Relaxed structures: Fm-3m Al(111) on P6/mmm YB2(10-11)

12 cells of Al(111) on 5 of YB2(10-11), with [11-2] along [4-51-3]; the film is strained by −1.5% and −2.4% in the plane and +1.7% along its normal. The learned potential PET-MAD placed the film on the substrate, for up to three pairs of terminations. DFT then relaxed up to 6 Å on each side of the interface, with the rest of the substrate held and the rest of the film rigid, and the same atoms of each slab alone.

The interface (Al72B60Y30), relaxed in r2SCAN+rVV10:
162
Lattice="-8.2395 -4.8007 0 8.2395 -4.8007 0 0 0 40.32" pbc="T T F"
Y -1.647 -8.563 7.155
Y 1.649 -8.563 7.155
B -3.293 -6.433 7.195
B 0.002 -6.433 7.195
B 3.298 -6.433 7.195
Y -3.295 -3.763 7.155
Y 0.001 -3.763 7.155
Y 3.296 -3.763 7.155
B -1.645 -1.632 7.195
B 1.65 -1.632 7.195
B -4.942 -5.883 7.661
B -1.647 -5.883 7.661
B 1.649 -5.883 7.661
B 4.945 -5.883 7.661
B 0.001 -1.083 7.661
B 0 -9.447 9.202
B -4.944 -4.646 9.202
B -1.648 -4.646 9.202
B 1.648 -4.646 9.202
B 4.944 -4.646 9.202
Y -3.296 -6.806 9.64
Y 0 -6.806 9.64
Y 3.296 -6.806 9.64
Y -1.648 -2.006 9.64
Y 1.648 -2.006 9.64
B -6.593 -4.107 9.927
B -3.297 -4.107 9.927
B -0.001 -4.107 9.927
B 3.295 -4.107 9.927
B 6.591 -4.107 9.927
B -1.647 -7.781 11.508
B 1.649 -7.781 11.508
B -3.294 -2.981 11.508
B 0.001 -2.981 11.508
B 3.297 -2.981 11.508
Y -4.944 -5.091 11.881
Y -1.648 -5.091 11.881
Y 1.648 -5.091 11.881
Y 4.944 -5.091 11.881
Y 0 -0.29 11.881
B -3.296 -7.208 12.263
B 0 -7.208 12.263
B 3.296 -7.208 12.263
B -1.648 -2.408 12.263
B 1.648 -2.408 12.263
B -3.296 -6.077 13.793
B 0 -6.077 13.793
B 3.296 -6.077 13.793
B -1.648 -1.276 13.793
B 1.648 -1.276 13.793
Y -1.648 -8.195 14.176
Y 1.648 -8.195 14.176
Y -3.296 -3.394 14.176
Y 0 -3.394 14.176
Y 3.296 -3.394 14.176
B -4.942 -5.514 14.551
B -1.645 -5.517 14.556
B 1.645 -5.517 14.556
B 4.942 -5.514 14.551
B 0 -0.71 14.551
B 0 -9.187 16.103
B -4.941 -4.397 16.087
B -1.645 -4.4 16.095
B 1.646 -4.4 16.095
B 4.942 -4.397 16.087
Y -1.644 -1.689 16.44
Y 1.645 -1.689 16.441
Y -3.29 -6.497 16.463
Y 0 -6.497 16.489
Y 3.291 -6.496 16.464
B -1.639 -8.629 16.848
B 1.639 -8.629 16.849
B -3.286 -3.843 16.833
B 0 -3.847 16.836
B 3.286 -3.843 16.833
B -1.645 -7.52 18.325
B 1.646 -7.52 18.326
B -3.283 -2.729 18.266
B 0 -2.735 18.252
B 3.284 -2.729 18.267
Y -4.954 -4.82 18.768
Y 4.955 -4.82 18.768
Y 0 -9.578 18.864
Y -1.662 -4.819 18.892
Y 1.663 -4.819 18.892
B -1.659 -2.134 18.948
B 1.66 -2.134 18.948
B -3.304 -6.97 18.975
B 3.305 -6.97 18.975
B 0.001 -6.949 19.058
Al 0 -2.621 20.393
Al -3.37 -2.796 20.48
Al 3.373 -2.796 20.48
Al 2.011 -7.75 20.632
Al -2.009 -7.749 20.631
Al 0.002 -6.278 21.273
Al -6.608 -5.568 21.382
Al 6.61 -5.566 21.383
Al -3.781 -5.357 21.48
Al 3.782 -5.358 21.479
Al -1.466 -4.137 21.885
Al 1.468 -4.135 21.885
Al -4.055 -2.707 23.28
Al 4.057 -2.706 23.28
Al -1.397 -7.48 23.441
Al 1.399 -7.48 23.442
Al 0.001 -0.181 23.747
Al -5.472 -5 23.844
Al 5.474 -5 23.844
Al 0.001 -5.111 23.911
Al -1.371 -2.522 23.892
Al 1.373 -2.522 23.892
Al -2.778 -5.127 23.954
Al 2.781 -5.127 23.954
Al 0.001 -8.2 26.173
Al -4.118 -5.8 26.173
Al -1.372 -5.8 26.173
Al 1.374 -5.8 26.173
Al 4.121 -5.8 26.173
Al -5.492 -3.4 26.173
Al -2.745 -3.4 26.173
Al 0.001 -3.4 26.173
Al 2.748 -3.4 26.173
Al 5.494 -3.4 26.173
Al -1.372 -0.999 26.173
Al 1.375 -0.999 26.173
Al -2.745 -6.6 28.508
Al 0.001 -6.6 28.508
Al 2.748 -6.6 28.508
Al -6.865 -4.2 28.508
Al -4.118 -4.2 28.508
Al -1.372 -4.2 28.508
Al 1.374 -4.2 28.508
Al 4.121 -4.2 28.508
Al 6.867 -4.2 28.508
Al -2.745 -1.799 28.508
Al 0.001 -1.799 28.508
Al 2.748 -1.8 28.508
Al -1.37 -7.411 30.839
Al 1.377 -7.411 30.839
Al -5.49 -5.011 30.839
Al -2.743 -5.011 30.839
Al 0.003 -5.011 30.839
Al 2.75 -5.011 30.839
Al 5.496 -5.011 30.839
Al -4.116 -2.611 30.839
Al -1.37 -2.611 30.839
Al 1.377 -2.611 30.839
Al 4.123 -2.611 30.839
Al 0.003 -0.21 30.839
Al 0 -8.223 33.186
Al -4.12 -5.822 33.186
Al -1.374 -5.822 33.186
Al 1.373 -5.822 33.186
Al 4.119 -5.822 33.186
Al -5.493 -3.422 33.186
Al -2.747 -3.422 33.186
Al 0 -3.422 33.186
Al 2.746 -3.422 33.186
Al 5.492 -3.422 33.186
Al -1.374 -1.022 33.186
Al 1.373 -1.022 33.186

The strained slab of Fm-3m Al(111) alone (Al72), relaxed in r2SCAN+rVV10:
72
Lattice="-8.2395 -4.8007 0 8.2395 -4.8007 0 0 0 25.6" pbc="T T F"
Al -2.733 -6.93 6.954
Al 0.014 -6.93 6.954
Al 2.76 -6.93 6.954
Al -6.853 -4.529 6.954
Al -4.106 -4.529 6.954
Al -1.36 -4.529 6.954
Al 1.387 -4.529 6.954
Al 4.133 -4.529 6.954
Al 6.88 -4.529 6.954
Al -2.733 -2.129 6.954
Al 0.014 -2.129 6.954
Al 2.76 -2.129 6.954
Al -1.358 -7.736 9.302
Al 1.388 -7.736 9.302
Al -5.478 -5.336 9.302
Al -2.731 -5.336 9.302
Al 0.015 -5.336 9.302
Al 2.761 -5.336 9.302
Al 5.508 -5.336 9.302
Al -4.105 -2.935 9.302
Al -1.358 -2.935 9.302
Al 1.388 -2.935 9.302
Al 4.135 -2.935 9.302
Al 0.015 -0.535 9.302
Al 0.011 -8.542 11.633
Al -4.108 -6.141 11.633
Al -1.362 -6.141 11.633
Al 1.384 -6.141 11.633
Al 4.131 -6.141 11.633
Al -5.482 -3.741 11.633
Al -2.735 -3.741 11.633
Al 0.011 -3.741 11.633
Al 2.758 -3.741 11.633
Al 5.504 -3.741 11.633
Al -1.362 -1.341 11.633
Al 1.385 -1.341 11.633
Al -2.735 -6.941 13.968
Al 0.011 -6.941 13.968
Al 2.758 -6.941 13.968
Al -6.855 -4.541 13.968
Al -4.108 -4.541 13.968
Al -1.362 -4.541 13.968
Al 1.385 -4.541 13.968
Al 4.131 -4.541 13.968
Al 6.878 -4.541 13.968
Al -2.735 -2.141 13.968
Al 0.011 -2.141 13.968
Al 2.758 -2.141 13.968
Al -1.36 -7.753 16.299
Al 1.387 -7.753 16.299
Al -5.48 -5.352 16.299
Al -2.733 -5.352 16.299
Al 0.013 -5.352 16.299
Al 2.76 -5.352 16.299
Al 5.506 -5.352 16.299
Al -4.106 -2.952 16.299
Al -1.36 -2.952 16.299
Al 1.387 -2.952 16.299
Al 4.133 -2.952 16.299
Al 0.013 -0.552 16.299
Al 0.01 -8.564 18.646
Al -4.11 -6.164 18.646
Al -1.364 -6.164 18.646
Al 1.383 -6.164 18.646
Al 4.129 -6.164 18.646
Al -5.483 -3.763 18.646
Al -2.737 -3.763 18.646
Al 0.01 -3.763 18.646
Al 2.756 -3.763 18.646
Al 5.502 -3.763 18.646
Al -1.364 -1.363 18.646
Al 1.383 -1.363 18.646
